Relaxed structures from a DFT study of HfCp(NMe2)3 adsorbed on hydroxylated anatase TiO2(001), with 4.7 terminal OH per nm²

They can include metastable forms and reference structures, such as a clean host or a free molecule. Learned potentials proposed many of the starting structures, and made any amorphous part.

A slab (C11H35HfN3O78Ti36), relaxed in r2SCAN+rVV10 with the first 63 atoms held:
164
Lattice="11.3252 0 0 0 11.3252 0 0 0 36" pbc="T T F"
H 8.209 0.358 5
H 1.219 0.565 5.51
H 5.074 3.08 5.616
O 7.602 0.597 5.709
H 11.316 2.146 5.725
O 0.296 0.587 5.818
O 3.492 0.589 5.821
H 3.692 1.567 5.768
H 7.426 2.144 5.76
O 11.254 3.138 5.788
O 4.137 3.077 5.883
O 7.269 3.125 5.881
O 0.017 5.879 6.621
O 3.733 5.895 6.627
O 7.56 5.909 6.598
O 11.28 9.149 6.622
O 3.805 9.166 6.598
O 7.571 9.197 6.658
Ti 11.31 4.165 7.205
Ti 3.755 10.856 7.22
Ti 7.536 10.867 7.233
Ti 3.772 4.221 7.28
Ti 7.527 4.213 7.252
Ti 11.322 10.812 7.269
Ti -0.001 7.499 7.414
Ti 3.772 7.538 7.405
Ti 7.549 7.511 7.417
O 9.453 11.131 7.65
O 5.666 11.151 7.643
O 1.909 3.917 7.657
O 9.411 4.004 7.693
O 5.644 4.198 7.778
O 5.663 7.532 7.775
O 9.434 7.519 7.785
O 1.884 7.566 7.78
O 1.871 10.9 7.752
O 3.765 3.738 9.233
O 7.541 3.722 9.218
O 11.323 3.737 9.187
O 7.551 11.246 9.197
O 11.315 11.25 9.237
O 3.781 11.277 9.204
O 3.774 7.502 9.328
O 7.546 7.479 9.333
O 11.324 7.494 9.337
Ti 1.874 3.714 9.639
Ti 9.431 3.734 9.633
Ti 5.655 11.305 9.639
Ti 9.438 11.298 9.65
Ti 5.659 3.75 9.663
Ti 1.887 7.501 9.727
Ti 5.658 7.518 9.728
Ti 9.437 7.51 9.728
Ti 1.89 11.271 9.658
O 1.877 1.839 10.058
O 5.665 1.846 10.059
O 9.434 1.844 10.06
O 1.883 5.615 10.093
O 5.657 5.631 10.125
O 9.435 5.617 10.103
O 1.894 9.389 10.119
O 5.66 9.404 10.093
O 9.427 9.398 10.096
O 1.887 11.291 11.649
O 5.641 11.284 11.601
O 9.444 11.296 11.633
O 1.884 3.727 11.675
O 5.669 3.729 11.692
O 9.412 3.73 11.68
O 1.865 7.512 11.672
O 5.667 7.516 11.699
O 9.44 7.51 11.69
Ti 1.874 9.411 12.042
Ti 5.659 9.41 12.028
Ti 9.443 9.416 12.031
Ti 5.651 1.831 12.068
Ti 1.868 1.851 12.111
Ti 9.45 1.862 12.097
Ti 1.871 5.606 12.095
Ti 5.67 5.59 12.124
Ti 9.432 5.598 12.128
O 3.769 9.413 12.433
O 7.549 9.433 12.423
O 11.322 9.436 12.442
O 7.542 1.825 12.5
O 3.773 1.866 12.524
O 11.314 1.871 12.539
O 3.778 5.636 12.534
O 11.317 5.594 12.549
O 7.539 5.633 12.586
O 5.664 1.362 13.957
O 1.906 1.549 14.049
O 1.89 6.016 13.996
O 1.884 9.375 14
O 5.662 9.422 13.978
O 9.432 9.383 13.983
O 9.393 1.593 14.067
O 5.631 5.748 14.134
O 9.449 5.851 14.083
Ti 3.773 9.387 14.348
Ti 7.547 9.38 14.341
Ti 7.535 1.341 14.435
Ti 11.32 9.4 14.379
Ti 3.786 1.355 14.472
Ti 0.009 6.066 14.528
Ti 3.769 6.069 14.481
Ti 11.315 1.393 14.556
Ti 7.556 6.038 14.572
O 3.813 7.742 15.139
O 7.523 7.751 15.146
O 11.309 7.761 15.186
O 3.754 11.005 15.174
O 7.577 11.01 15.167
O 11.317 10.989 15.242
O 7.182 2.503 15.825
O 0.017 2.441 15.892
O 4.039 2.446 15.873
H 3.81 3.423 15.913
H 0.124 3.95 15.918
O 3.367 4.917 15.887
O 0.251 4.961 15.902
H 6.23 2.527 16.038
H 7.559 4.058 16.04
H 2.405 4.895 16.049
O 7.625 5.049 16.034
H 9.541 8.643 16.803
H 1.753 10.869 17.186
H 8.15 0.398 17.316
H 2.852 0.922 17.324
H 0.529 1.548 17.269
H 0.56 8.672 17.48
H 9.568 2.637 17.615
C 2.084 0.346 17.842
C 9.246 8.937 17.815
H 8.331 9.523 17.751
N 0.933 1.219 18.175
H 2.187 2.922 18.181
C 8.44 0.836 18.259
C 9.194 2.018 18.419
H 9.028 8.009 18.359
C 0.214 8.91 18.492
N 10.302 9.687 18.467
C 1.427 2.458 18.817
H 2.509 11.259 18.76
H 0.606 3.161 18.947
H 0.074 7.962 19.028
H 1.02 9.453 19.004
Hf 10.62 0.145 19.309
C 8.169 0.31 19.546
H 1.874 2.224 19.784
C 9.377 2.233 19.809
H 7.626 10.727 19.759
H 9.899 3.066 20.257
C 8.741 1.181 20.509
H 0.179 9.017 21.112
N 0.217 11.122 21.094
H 0.274 1.859 21.549
H 8.704 1.06 21.581
C 0.456 9.853 21.753
C 0.488 0.891 22.009
H 1.513 9.737 22.03
H 1.543 0.901 22.317
H 11.192 9.774 22.679
H 11.205 0.814 22.923

A slab (C11H35HfN3O78Ti36), relaxed in r2SCAN+rVV10 with the first 63 atoms held:
164
Lattice="11.3252 0 0 0 11.3252 0 0 0 36" pbc="T T F"
H 8.209 0.358 5
H 1.219 0.565 5.51
H 5.074 3.08 5.616
O 7.602 0.597 5.709
H 11.316 2.146 5.725
O 0.296 0.587 5.818
O 3.492 0.589 5.821
H 3.692 1.567 5.768
H 7.426 2.144 5.76
O 11.254 3.138 5.788
O 4.137 3.077 5.883
O 7.269 3.125 5.881
O 0.017 5.879 6.621
O 3.733 5.895 6.627
O 7.56 5.909 6.598
O 11.28 9.149 6.622
O 3.805 9.166 6.598
O 7.571 9.197 6.658
Ti 11.31 4.165 7.205
Ti 3.755 10.856 7.22
Ti 7.536 10.867 7.233
Ti 3.772 4.221 7.28
Ti 7.527 4.213 7.252
Ti 11.322 10.812 7.269
Ti -0.001 7.499 7.414
Ti 3.772 7.538 7.405
Ti 7.549 7.511 7.417
O 9.453 11.131 7.65
O 5.666 11.151 7.643
O 1.909 3.917 7.657
O 9.411 4.004 7.693
O 5.644 4.198 7.778
O 5.663 7.532 7.775
O 9.434 7.519 7.785
O 1.884 7.566 7.78
O 1.871 10.9 7.752
O 3.765 3.738 9.233
O 7.541 3.722 9.218
O 11.323 3.737 9.187
O 7.551 11.246 9.197
O 11.315 11.25 9.237
O 3.781 11.277 9.204
O 3.774 7.502 9.328
O 7.546 7.479 9.333
O 11.324 7.494 9.337
Ti 1.874 3.714 9.639
Ti 9.431 3.734 9.633
Ti 5.655 11.305 9.639
Ti 9.438 11.298 9.65
Ti 5.659 3.75 9.663
Ti 1.887 7.501 9.727
Ti 5.658 7.518 9.728
Ti 9.437 7.51 9.728
Ti 1.89 11.271 9.658
O 1.877 1.839 10.058
O 5.665 1.846 10.059
O 9.434 1.844 10.06
O 1.883 5.615 10.093
O 5.657 5.631 10.125
O 9.435 5.617 10.103
O 1.894 9.389 10.119
O 5.66 9.404 10.093
O 9.427 9.398 10.096
O 1.891 11.283 11.639
O 5.666 11.295 11.62
O 9.426 11.293 11.631
O 1.879 3.725 11.675
O 5.658 3.731 11.693
O 9.435 3.73 11.68
O 1.885 7.507 11.678
O 5.668 7.52 11.696
O 9.414 7.509 11.689
Ti 1.884 9.407 12.032
Ti 5.668 9.417 12.029
Ti 9.418 9.415 12.03
Ti 1.896 1.846 12.084
Ti 5.681 1.841 12.108
Ti 9.418 1.86 12.094
Ti 1.871 5.602 12.1
Ti 5.664 5.593 12.121
Ti 9.424 5.597 12.125
O 3.774 9.431 12.426
O 7.544 9.438 12.437
O 11.317 9.4 12.418
O 0 1.825 12.503
O 3.774 1.85 12.53
O 7.557 1.866 12.529
O 3.772 5.637 12.532
O 11.314 5.617 12.545
O 7.534 5.619 12.586
O 1.879 1.528 14.018
O 5.653 1.493 14.026
O 1.885 5.943 14.024
O 1.883 9.377 13.984
O 5.658 9.412 13.985
O 9.431 9.398 13.984
O 9.47 1.577 14.06
O 5.623 5.798 14.119
O 9.442 5.834 14.081
Ti 3.769 9.408 14.338
Ti 11.32 9.37 14.33
Ti 11.322 1.354 14.443
Ti 7.54 9.387 14.374
Ti 3.778 1.378 14.493
Ti 3.772 6.087 14.483
Ti 11.319 6.065 14.526
Ti 7.551 1.367 14.553
Ti 7.55 6.023 14.572
O 3.785 7.76 15.125
O 0.007 11.018 15.112
O 7.549 7.743 15.167
O 11.303 7.758 15.161
O 3.759 11.019 15.177
O 7.559 10.965 15.266
O 3.705 2.445 15.912
O 7.529 2.411 15.883
H 3.705 3.445 15.944
O 0.173 2.438 15.953
H 7.551 3.949 15.976
H 0.035 4.038 15.99
O 0.15 5.027 15.966
O 3.471 4.997 15.964
O 7.553 4.962 15.976
H 2.536 5.046 16.224
H 1.071 2.352 16.308
H 9.312 9.559 16.722
H 5.711 10.059 16.812
H 5.829 8.297 16.925
H 9.815 0.835 17.179
H 7.184 1.54 17.297
C 5.558 9.204 17.476
H 4.485 9.149 17.708
C 9.573 9.999 17.671
C 9.821 0.046 17.917
H 5.039 0.586 17.86
H 5.096 2.341 17.97
N 6.957 1.381 18.306
C 5.477 1.418 18.41
H 7.079 3.478 18.55
N 6.342 9.344 18.692
H 8.605 2.616 18.77
C 9.685 9.303 18.894
C 7.535 2.576 18.965
H 6.583 7.263 18.976
H 9.54 8.24 19.027
Hf 7.701 10.756 19.123
C 10.115 0.193 19.293
H 5.185 1.357 19.46
C 6.25 8.155 19.522
H 10.359 1.12 19.791
H 5.215 7.979 19.848
C 10.015 10.245 19.903
H 7.355 2.527 20.039
H 6.866 8.256 20.422
H 10.171 10.022 20.948
H 5.336 10.396 20.863
N 7.293 11.166 21.076
C 5.982 10.834 21.624
H 9.085 0.727 21.741
H 5.485 0.407 22.017
C 8.111 0.425 22.12
H 7.627 1.315 22.546
H 6.067 10.121 22.457
H 8.267 11.045 22.951

A slab (C11H35HfN3O78Ti36), relaxed in r2SCAN+rVV10 with the first 63 atoms held:
164
Lattice="11.3252 0 0 0 11.3252 0 0 0 36" pbc="T T F"
H 8.209 0.358 5
H 1.219 0.565 5.51
H 5.074 3.08 5.616
O 7.602 0.597 5.709
H 11.316 2.146 5.725
O 0.296 0.587 5.818
O 3.492 0.589 5.821
H 3.692 1.567 5.768
H 7.426 2.144 5.76
O 11.254 3.138 5.788
O 4.137 3.077 5.883
O 7.269 3.125 5.881
O 0.017 5.879 6.621
O 3.733 5.895 6.627
O 7.56 5.909 6.598
O 11.28 9.149 6.622
O 3.805 9.166 6.598
O 7.571 9.197 6.658
Ti 11.31 4.165 7.205
Ti 3.755 10.856 7.22
Ti 7.536 10.867 7.233
Ti 3.772 4.221 7.28
Ti 7.527 4.213 7.252
Ti 11.322 10.812 7.269
Ti -0.001 7.499 7.414
Ti 3.772 7.538 7.405
Ti 7.549 7.511 7.417
O 9.453 11.131 7.65
O 5.666 11.151 7.643
O 1.909 3.917 7.657
O 9.411 4.004 7.693
O 5.644 4.198 7.778
O 5.663 7.532 7.775
O 9.434 7.519 7.785
O 1.884 7.566 7.78
O 1.871 10.9 7.752
O 3.765 3.738 9.233
O 7.541 3.722 9.218
O 11.323 3.737 9.187
O 7.551 11.246 9.197
O 11.315 11.25 9.237
O 3.781 11.277 9.204
O 3.774 7.502 9.328
O 7.546 7.479 9.333
O 11.324 7.494 9.337
Ti 1.874 3.714 9.639
Ti 9.431 3.734 9.633
Ti 5.655 11.305 9.639
Ti 9.438 11.298 9.65
Ti 5.659 3.75 9.663
Ti 1.887 7.501 9.727
Ti 5.658 7.518 9.728
Ti 9.437 7.51 9.728
Ti 1.89 11.271 9.658
O 1.877 1.839 10.058
O 5.665 1.846 10.059
O 9.434 1.844 10.06
O 1.883 5.615 10.093
O 5.657 5.631 10.125
O 9.435 5.617 10.103
O 1.894 9.389 10.119
O 5.66 9.404 10.093
O 9.427 9.398 10.096
O 1.885 11.292 11.649
O 5.639 11.284 11.599
O 9.441 11.296 11.633
O 1.882 3.727 11.675
O 5.666 3.729 11.692
O 9.411 3.73 11.681
O 1.864 7.512 11.672
O 5.665 7.516 11.699
O 9.439 7.51 11.69
Ti 1.873 9.412 12.042
Ti 5.656 9.41 12.028
Ti 9.441 9.416 12.032
Ti 5.649 1.83 12.067
Ti 1.866 1.852 12.111
Ti 9.448 1.862 12.097
Ti 1.87 5.606 12.095
Ti 5.668 5.59 12.125
Ti 9.431 5.598 12.128
O 3.768 9.415 12.434
O 7.547 9.432 12.423
O 11.32 9.437 12.442
O 7.539 1.827 12.499
O 3.771 1.865 12.524
O 11.312 1.87 12.539
O 3.777 5.636 12.534
O 11.316 5.595 12.549
O 7.537 5.633 12.587
O 5.661 1.352 13.954
O 1.889 6.019 13.996
O 1.883 9.378 13.999
O 5.66 9.426 13.979
O 9.431 9.385 13.982
O 1.904 1.556 14.052
O 9.39 1.591 14.065
O 5.629 5.75 14.134
O 9.448 5.853 14.083
Ti 3.771 9.391 14.35
Ti 7.546 9.381 14.342
Ti 7.531 1.34 14.433
Ti 11.319 9.403 14.378
Ti 3.784 1.357 14.472
Ti 0.007 6.07 14.527
Ti 3.767 6.072 14.481
Ti 11.312 1.396 14.555
Ti 7.555 6.04 14.572
O 3.811 7.745 15.139
O 7.522 7.752 15.147
O 11.309 7.765 15.185
O 3.748 11.009 15.179
O 7.576 11.011 15.168
O 11.316 10.993 15.242
O 7.17 2.506 15.818
O 0.002 2.449 15.889
O 4.052 2.456 15.863
H 3.815 3.432 15.907
H 0.117 3.955 15.916
O 3.365 4.921 15.888
O 0.25 4.966 15.903
H 6.217 2.531 16.026
H 7.551 4.058 16.036
H 2.402 4.898 16.047
O 7.623 5.049 16.034
H 9.575 8.651 16.797
H 1.757 10.957 17.197
H 8.125 0.367 17.308
H 2.816 1.04 17.343
H 0.483 1.603 17.282
H 0.603 8.748 17.469
H 9.49 2.639 17.62
C 9.277 8.93 17.812
H 8.346 9.49 17.756
C 2.064 0.44 17.857
N 0.888 1.279 18.192
H 2.097 3.015 18.215
C 8.4 0.811 18.254
C 9.127 2.008 18.42
H 9.088 7.993 18.351
C 0.249 8.966 18.483
N 10.314 9.706 18.465
H 2.499 0.035 18.773
C 1.345 2.528 18.842
H 0.505 3.209 18.969
H 0.138 8.009 19.01
H 1.038 9.528 19
Hf 10.591 0.168 19.311
C 8.135 0.276 19.538
H 7.611 10.679 19.746
C 9.298 2.224 19.811
H 1.791 2.301 19.812
H 9.798 3.067 20.265
C 8.682 1.156 20.506
H 0.195 9.054 21.108
N 0.185 11.16 21.101
H 8.642 1.031 21.578
H 0.194 1.895 21.566
C 0.447 9.893 21.756
C 0.428 0.93 22.022
H 1.504 9.8 22.042
H 1.481 0.962 22.334
H 11.178 9.796 22.676
H 11.143 0.835 22.933

A slab (C11H35HfN3O78Ti36), relaxed in r2SCAN+rVV10 with the first 63 atoms held:
164
Lattice="11.3252 0 0 0 11.3252 0 0 0 36" pbc="T T F"
H 8.209 0.358 5
H 1.219 0.565 5.51
H 5.074 3.08 5.616
O 7.602 0.597 5.709
H 11.316 2.146 5.725
O 0.296 0.587 5.818
O 3.492 0.589 5.821
H 3.692 1.567 5.768
H 7.426 2.144 5.76
O 11.254 3.138 5.788
O 4.137 3.077 5.883
O 7.269 3.125 5.881
O 0.017 5.879 6.621
O 3.733 5.895 6.627
O 7.56 5.909 6.598
O 11.28 9.149 6.622
O 3.805 9.166 6.598
O 7.571 9.197 6.658
Ti 11.31 4.165 7.205
Ti 3.755 10.856 7.22
Ti 7.536 10.867 7.233
Ti 3.772 4.221 7.28
Ti 7.527 4.213 7.252
Ti 11.322 10.812 7.269
Ti -0.001 7.499 7.414
Ti 3.772 7.538 7.405
Ti 7.549 7.511 7.417
O 9.453 11.131 7.65
O 5.666 11.151 7.643
O 1.909 3.917 7.657
O 9.411 4.004 7.693
O 5.644 4.198 7.778
O 5.663 7.532 7.775
O 9.434 7.519 7.785
O 1.884 7.566 7.78
O 1.871 10.9 7.752
O 3.765 3.738 9.233
O 7.541 3.722 9.218
O 11.323 3.737 9.187
O 7.551 11.246 9.197
O 11.315 11.25 9.237
O 3.781 11.277 9.204
O 3.774 7.502 9.328
O 7.546 7.479 9.333
O 11.324 7.494 9.337
Ti 1.874 3.714 9.639
Ti 9.431 3.734 9.633
Ti 5.655 11.305 9.639
Ti 9.438 11.298 9.65
Ti 5.659 3.75 9.663
Ti 1.887 7.501 9.727
Ti 5.658 7.518 9.728
Ti 9.437 7.51 9.728
Ti 1.89 11.271 9.658
O 1.877 1.839 10.058
O 5.665 1.846 10.059
O 9.434 1.844 10.06
O 1.883 5.615 10.093
O 5.657 5.631 10.125
O 9.435 5.617 10.103
O 1.894 9.389 10.119
O 5.66 9.404 10.093
O 9.427 9.398 10.096
O 5.631 11.289 11.625
O 9.47 11.287 11.643
O 1.912 3.722 11.66
O 5.663 3.721 11.687
O 9.366 3.725 11.653
O 1.871 7.513 11.665
O 5.644 7.52 11.697
O 9.476 7.499 11.698
O 1.865 11.293 11.666
Ti 5.669 9.416 12.03
Ti 5.635 1.844 12.085
Ti 1.883 1.866 12.092
Ti 9.404 1.86 12.062
Ti 1.884 5.617 12.078
Ti 5.66 5.596 12.11
Ti 9.424 5.588 12.11
Ti 1.835 9.413 12.058
Ti 9.526 9.407 12.066
O 3.76 9.407 12.436
O 7.579 9.38 12.406
O 7.519 1.747 12.463
O 3.756 1.8 12.546
O 11.307 1.875 12.472
O 11.319 5.533 12.507
O 3.773 5.614 12.505
O 7.534 5.657 12.547
O 0.023 9.377 12.509
O 9.377 1.85 14.013
O 1.891 6.064 13.96
O 9.462 9.394 14.029
O 5.682 9.466 13.967
O 5.671 1.697 14.057
O 1.852 1.819 14.1
O 5.625 5.728 14.093
O 9.436 5.669 14.079
O 1.886 9.367 14.062
Ti 3.805 9.418 14.318
Ti 7.598 9.367 14.285
Ti 7.538 1.421 14.446
Ti 11.292 1.576 14.422
Ti 3.769 1.464 14.541
Ti 7.537 5.994 14.533
Ti 11.322 5.963 14.459
Ti 3.766 6.072 14.455
Ti 0.069 9.379 14.602
O 11.175 11.225 14.821
O 7.563 11.081 15.011
O 11.164 7.625 15.065
O 7.53 7.718 15.076
O 3.889 7.755 15.07
O 3.759 11.081 15.103
O 0.422 4.9 15.85
O 3.345 4.969 15.871
O 3.853 2.43 16.022
H 0.139 3.95 16.016
H 2.374 4.903 16.005
O 7.516 4.984 15.978
O 7.64 2.393 16.055
O 10.984 2.478 16.055
H 3.756 3.421 16.063
H 7.558 3.993 16.059
H 10.047 2.538 16.296
H 1.556 7.604 16.607
H 9.476 11.226 16.646
H 7.025 2.098 16.738
N 0.69 9.541 16.743
H 2.73 8.928 16.849
H 0.484 0.325 16.943
H 2.167 11.077 16.895
H 8.138 8.927 17.028
C 1.733 8.556 17.098
C 1.154 10.852 17.24
H 9.783 5.59 17.292
H 8.732 6.982 17.47
C 9.251 10.775 17.6
C 8.547 9.567 17.795
C 9.437 6.349 18
H 1.785 8.364 18.191
H 0.576 5.481 18.354
H 1.213 10.875 18.35
N 10.559 7.101 18.531
Hf 10.896 9.098 18.594
H 8.893 5.823 18.8
C 9.63 11.268 18.87
H 10.2 0.842 19.057
C 0.188 6.166 19.119
C 8.494 9.307 19.187
H 1.029 6.687 19.578
H 8.031 8.449 19.651
H 2.575 10.035 19.683
H 11.03 5.555 19.896
C 9.156 10.366 19.851
N 0.744 9.17 20.278
C 2.058 9.692 20.581
H 9.292 10.463 20.917
H 2.69 8.921 21.047
H 10.483 8.189 21.266
H 2.014 10.539 21.283
C 0.126 8.648 21.484
H 0.754 7.871 21.943
H 11.293 9.431 22.242

A slab (C11H35HfN3O78Ti36), relaxed in r2SCAN+rVV10 with the first 63 atoms held:
164
Lattice="11.3252 0 0 0 11.3252 0 0 0 36" pbc="T T F"
H 8.209 0.358 5
H 1.219 0.565 5.51
H 5.074 3.08 5.616
O 7.602 0.597 5.709
H 11.316 2.146 5.725
O 0.296 0.587 5.818
O 3.492 0.589 5.821
H 3.692 1.567 5.768
H 7.426 2.144 5.76
O 11.254 3.138 5.788
O 4.137 3.077 5.883
O 7.269 3.125 5.881
O 0.017 5.879 6.621
O 3.733 5.895 6.627
O 7.56 5.909 6.598
O 11.28 9.149 6.622
O 3.805 9.166 6.598
O 7.571 9.197 6.658
Ti 11.31 4.165 7.205
Ti 3.755 10.856 7.22
Ti 7.536 10.867 7.233
Ti 3.772 4.221 7.28
Ti 7.527 4.213 7.252
Ti 11.322 10.812 7.269
Ti -0.001 7.499 7.414
Ti 3.772 7.538 7.405
Ti 7.549 7.511 7.417
O 9.453 11.131 7.65
O 5.666 11.151 7.643
O 1.909 3.917 7.657
O 9.411 4.004 7.693
O 5.644 4.198 7.778
O 5.663 7.532 7.775
O 9.434 7.519 7.785
O 1.884 7.566 7.78
O 1.871 10.9 7.752
O 3.765 3.738 9.233
O 7.541 3.722 9.218
O 11.323 3.737 9.187
O 7.551 11.246 9.197
O 11.315 11.25 9.237
O 3.781 11.277 9.204
O 3.774 7.502 9.328
O 7.546 7.479 9.333
O 11.324 7.494 9.337
Ti 1.874 3.714 9.639
Ti 9.431 3.734 9.633
Ti 5.655 11.305 9.639
Ti 9.438 11.298 9.65
Ti 5.659 3.75 9.663
Ti 1.887 7.501 9.727
Ti 5.658 7.518 9.728
Ti 9.437 7.51 9.728
Ti 1.89 11.271 9.658
O 1.877 1.839 10.058
O 5.665 1.846 10.059
O 9.434 1.844 10.06
O 1.883 5.615 10.093
O 5.657 5.631 10.125
O 9.435 5.617 10.103
O 1.894 9.389 10.119
O 5.66 9.404 10.093
O 9.427 9.398 10.096
O 5.652 11.286 11.601
O 9.44 11.297 11.637
O 1.867 3.721 11.672
O 5.673 3.722 11.693
O 9.427 3.726 11.677
O 1.889 7.51 11.674
O 5.657 7.517 11.701
O 9.429 7.51 11.688
O 1.884 11.293 11.656
Ti 1.891 9.411 12.041
Ti 5.66 9.408 12.03
Ti 9.43 9.415 12.029
Ti 5.66 1.827 12.077
Ti 1.88 1.857 12.109
Ti 9.433 1.867 12.094
Ti 1.876 5.607 12.098
Ti 5.668 5.587 12.126
Ti 9.428 5.603 12.126
O 3.774 9.42 12.44
O 7.547 9.412 12.427
O 11.324 9.386 12.425
O 7.555 1.817 12.511
O 3.767 1.852 12.524
O 3.775 5.613 12.528
O 11.317 5.599 12.539
O 11.311 1.818 12.551
O 7.538 5.625 12.575
O 5.67 1.403 13.964
O 1.889 6.001 13.998
O 1.884 9.412 13.996
O 9.436 9.436 13.977
O 5.663 9.483 13.977
O 1.885 1.685 14.083
O 9.414 1.715 14.095
O 5.631 5.767 14.119
O 9.446 5.857 14.07
Ti 11.322 9.4 14.336
Ti 3.782 9.431 14.36
Ti 7.547 9.411 14.353
Ti 3.791 1.42 14.489
Ti 7.54 1.391 14.481
Ti 11.308 1.433 14.526
Ti 0.003 6.077 14.512
Ti 3.77 6.081 14.479
Ti 7.554 6.056 14.566
O 3.808 7.761 15.091
O 7.526 7.777 15.126
O 11.296 7.784 15.13
O 0.002 11.088 15.107
O 3.715 11.069 15.155
O 7.598 11.057 15.152
O 4.098 2.518 15.86
O 7.145 2.528 15.868
H 3.854 3.49 15.941
O 0.212 5.021 15.917
O 3.413 4.978 15.927
O 11.304 2.465 16.046
H 0.068 4.04 16.045
O 7.613 5.067 16.013
H 6.193 2.553 16.084
H 7.543 4.078 16.066
H 2.474 4.975 16.182
H 5.434 9.674 16.667
H 2.006 0.421 16.757
H 0.372 2.064 16.843
H 1.748 9.207 17.048
H 2.144 7.509 17.298
H 5.839 0.629 17.552
C 1.632 8.372 17.749
H 4.53 8.51 17.665
C 5.236 9.339 17.702
C 1.772 0.7 17.775
H 0.562 8.121 17.803
H 6.195 8.956 18.085
H 11.302 10.785 18.24
H 3.4 2.135 18.259
C 5.678 0.192 18.55
N 4.731 10.421 18.512
C 0.719 0.173 18.566
C 2.531 1.586 18.586
H 6.66 11.182 18.916
N 2.185 8.701 19.045
H 5.338 0.989 19.217
Hf 2.915 10.554 19.444
H 2.603 6.702 19.579
C 0.841 0.717 19.864
C 1.955 1.592 19.873
C 2.063 7.583 19.958
H 1.013 7.284 20.093
H 0.189 0.504 20.698
H 2.31 2.157 20.722
H 2.472 7.84 20.936
H 5.068 9.291 20.93
N 3.393 10.474 21.426
C 4.581 9.722 21.806
H 5.312 10.362 22.322
H 1.877 0.276 22.353
H 4.327 8.901 22.493
C 2.772 11.036 22.606
H 3.461 0.382 23.142
H 2.481 10.248 23.315

A slab (C11H35HfN3O78Ti36), relaxed in r2SCAN+rVV10 with the first 63 atoms held:
164
Lattice="11.3252 0 0 0 11.3252 0 0 0 36" pbc="T T F"
H 8.209 0.358 5
H 1.219 0.565 5.51
H 5.074 3.08 5.616
O 7.602 0.597 5.709
H 11.316 2.146 5.725
O 0.296 0.587 5.818
O 3.492 0.589 5.821
H 3.692 1.567 5.768
H 7.426 2.144 5.76
O 11.254 3.138 5.788
O 4.137 3.077 5.883
O 7.269 3.125 5.881
O 0.017 5.879 6.621
O 3.733 5.895 6.627
O 7.56 5.909 6.598
O 11.28 9.149 6.622
O 3.805 9.166 6.598
O 7.571 9.197 6.658
Ti 11.31 4.165 7.205
Ti 3.755 10.856 7.22
Ti 7.536 10.867 7.233
Ti 3.772 4.221 7.28
Ti 7.527 4.213 7.252
Ti 11.322 10.812 7.269
Ti -0.001 7.499 7.414
Ti 3.772 7.538 7.405
Ti 7.549 7.511 7.417
O 9.453 11.131 7.65
O 5.666 11.151 7.643
O 1.909 3.917 7.657
O 9.411 4.004 7.693
O 5.644 4.198 7.778
O 5.663 7.532 7.775
O 9.434 7.519 7.785
O 1.884 7.566 7.78
O 1.871 10.9 7.752
O 3.765 3.738 9.233
O 7.541 3.722 9.218
O 11.323 3.737 9.187
O 7.551 11.246 9.197
O 11.315 11.25 9.237
O 3.781 11.277 9.204
O 3.774 7.502 9.328
O 7.546 7.479 9.333
O 11.324 7.494 9.337
Ti 1.874 3.714 9.639
Ti 9.431 3.734 9.633
Ti 5.655 11.305 9.639
Ti 9.438 11.298 9.65
Ti 5.659 3.75 9.663
Ti 1.887 7.501 9.727
Ti 5.658 7.518 9.728
Ti 9.437 7.51 9.728
Ti 1.89 11.271 9.658
O 1.877 1.839 10.058
O 5.665 1.846 10.059
O 9.434 1.844 10.06
O 1.883 5.615 10.093
O 5.657 5.631 10.125
O 9.435 5.617 10.103
O 1.894 9.389 10.119
O 5.66 9.404 10.093
O 9.427 9.398 10.096
O 1.929 3.718 11.645
O 5.646 11.287 11.619
O 9.437 11.293 11.632
O 5.662 3.725 11.687
O 9.394 3.721 11.667
O 1.839 7.509 11.695
O 5.665 7.523 11.695
O 9.465 7.508 11.699
O 1.855 11.299 11.659
Ti 5.632 9.412 12.029
Ti 9.481 9.411 12.047
Ti 5.644 1.841 12.07
Ti 1.899 1.862 12.079
Ti 9.419 1.855 12.072
Ti 1.9 5.598 12.084
Ti 5.682 5.598 12.11
Ti 9.449 5.591 12.117
Ti 1.788 9.412 12.074
O 3.731 9.423 12.419
O 7.549 9.398 12.419
O 3.762 1.793 12.518
O 7.538 1.787 12.465
O 11.321 1.854 12.497
O 0.01 5.532 12.494
O 3.806 5.669 12.493
O 11.291 9.439 12.499
O 7.553 5.652 12.561
O 5.671 1.631 14.004
O 9.398 1.716 14.046
O 1.933 5.748 14
O 5.634 9.44 13.97
O 1.843 9.459 14.042
O 9.426 9.457 14.041
O 1.892 1.903 14.098
O 5.654 5.714 14.117
O 9.467 5.732 14.078
Ti 3.711 9.443 14.3
Ti 7.508 9.391 14.296
Ti 7.539 1.408 14.429
Ti 0.034 1.585 14.442
Ti 3.79 1.485 14.521
Ti 0.049 5.943 14.474
Ti 3.804 6.049 14.467
Ti 7.572 6.023 14.546
Ti 11.24 9.445 14.594
O 0.119 7.644 14.862
O 3.775 7.747 15.004
O 0.106 11.257 14.982
O 7.537 7.747 15.085
O 3.753 11.11 15.097
O 7.493 11.072 15.051
O 11.01 2.653 15.94
O 4.023 2.5 15.962
O 7.408 2.479 15.951
H 3.889 3.489 16.038
O 3.521 5.029 15.995
O 7.628 5.067 16.031
H 7.61 4.076 16.069
O 0.292 5.152 16.083
H 10.073 2.731 16.162
H 0.146 4.173 16.164
H 6.518 2.435 16.337
H 2.589 5.04 16.273
H 9.875 0.027 16.64
H 1.828 7.622 16.6
N 10.641 9.374 16.745
H 9.099 7.904 16.928
H 8.635 10.09 16.869
H 10.754 7.256 16.957
H 3.269 9.843 17.076
C 9.651 10.404 17.119
H 1.71 1.922 17.308
C 10.127 8.086 17.257
H 2.694 0.471 17.418
C 2.057 8.036 17.568
C 2.811 9.203 17.814
C 2.039 1.126 17.985
H 9.619 10.584 18.216
H 10.079 8.075 18.369
N 0.896 0.418 18.532
H 10.994 2.133 18.455
Hf 0.478 9.756 18.591
H 2.632 1.606 18.778
C 1.634 7.519 18.813
H 1.026 6.638 18.956
C 0.016 1.384 19.179
C 2.852 9.415 19.215
H 10.472 0.9 19.624
H 8.771 8.971 19.731
H 3.35 10.231 19.716
C 2.131 8.365 19.832
H 0.548 1.925 19.976
N 10.654 9.741 20.294
C 9.319 9.29 20.619
H 1.973 8.237 20.892
H 8.736 10.094 21.093
H 9.331 8.444 21.324
H 0.987 10.621 21.261
C 11.321 10.222 21.492
H 10.748 11.035 21.96
H 0.115 9.427 22.245
